Relaxed surfaces of NbP2 (C2/m)

Miller indices refer to the conventional cell with roughly a = 8.8 Å, b = 3.2 Å, c = 7.5 Å, beta = 119.1°. A slab's termination, or an adsorbate's site, needn't be the most stable one. Unless it was free, the lattice is the bulk crystal's, which may come from another functional.

A (20-1) slab (8 Nb and 16 P atoms), relaxed in PBEsol:
24
Lattice="3.2406 0 0 1.6203 6.6062 0 0 0 30.5019" pbc="T T F"
P 3.241 1.025 7.442
P 1.621 3.906 7.697
Nb 3.241 5.754 8.157
Nb 1.621 1.888 9.238
P 3.241 3.813 9.778
P 1.621 6.59 9.957
P 1.621 1.564 11.777
P 3.24 4.391 11.95
Nb 1.621 6.266 12.545
Nb 3.241 2.425 13.583
P 1.621 4.308 14.185
P 1.62 0.531 14.358
P 3.241 2.081 16.144
P 1.62 4.911 16.316
Nb 1.62 0.187 16.919
Nb 1.62 2.952 17.957
P 3.241 4.827 18.552
P 3.24 1.048 18.725
P 1.62 2.629 20.545
P 3.24 5.406 20.724
Nb 3.24 0.724 21.264
Nb 3.24 3.464 22.345
P 1.62 5.313 22.805
P 1.62 1.588 23.06

A (10-1) slab (10 Nb and 20 P atoms), relaxed in PBEsol:
30
Lattice="3.2406 0 0 0 8.3653 0 0 0 31.353" pbc="T T F"
P 0 2.417 7.475
P 0 5.979 8.137
Nb 1.62 4.165 8.51
Nb 1.62 1.265 9.065
P 0 7.694 9.453
P 0 2.95 10.161
P 1.62 5.181 10.852
P 1.62 0.51 11.498
Nb 0 6.939 11.899
Nb 0 4.022 12.515
P 1.62 2.113 12.993
P 1.62 5.733 13.57
P 0 7.967 14.295
P 0 3.212 14.938
Nb 1.62 1.29 15.406
Nb 1.62 6.76 15.947
P 0 4.838 16.415
P 0 0.082 17.058
P 1.62 2.316 17.783
P 1.62 5.937 18.36
Nb 0 4.027 18.838
Nb 0 1.111 19.454
P 1.62 7.54 19.855
P 1.62 2.869 20.501
P 0 5.099 21.192
P 0 0.356 21.9
Nb 1.62 6.785 22.288
Nb 1.62 3.885 22.843
P 0 2.071 23.216
P 0 5.633 23.878

A (001) slab (4 Nb and 8 P atoms), relaxed in PBEsol with the first 4 atoms held:
12
Lattice="3.2406 0 0 -1.6203 4.4085 0 0 0 26.1012" pbc="T T F"
P 1.62 1.225 11.504
Nb 1.62 3.73 12.152
P 0 2.904 13.95
P 0 0.722 14.29
P 1.62 4.341 7.134
P 1.62 1.403 7.597
Nb 0 0.655 9.533
P 0 3.155 10.189
Nb 0 4.384 16.118
P 1.62 2.412 16.295
Nb 0 1.913 18.064
P 1.62 3.87 18.338

A (111) slab (10 Nb and 20 P atoms), relaxed in PBEsol:
30
Lattice="4.6968 0 0 2.2851 7.8392 0 0 0 25.7765" pbc="T T F"
P 2.936 6.172 7.341
P 3.865 3.068 7.593
Nb 4.231 0.523 7.729
P 1.997 1.537 7.857
P 5.04 6.293 8.018
Nb 1.642 4.122 8.153
Nb 3.11 2.395 10.026
P 4.5 0.208 10.061
P 2.99 4.97 10.238
P 5.455 3.374 10.382
Nb 5.386 5.992 10.645
P 1.833 0.343 10.825
P 3.317 1.834 12.477
Nb 1.969 4.042 12.495
P 4.333 5.058 12.881
P 1.932 6.6 12.895
P 0.663 1.985 13.3
Nb 4.296 7.616 13.281
P 2.147 3.476 14.952
Nb 5.576 5.667 15.132
P 3.221 0.446 15.395
P 3.275 6.688 15.538
P 4.177 3.611 15.716
Nb 0.87 1.424 15.751
Nb 4.623 7.536 17.623
P 5.921 5.366 17.759
P 1.983 2.282 17.919
Nb 4.446 3.297 18.047
P 4.812 0.751 18.184
P 3.329 5.487 18.436
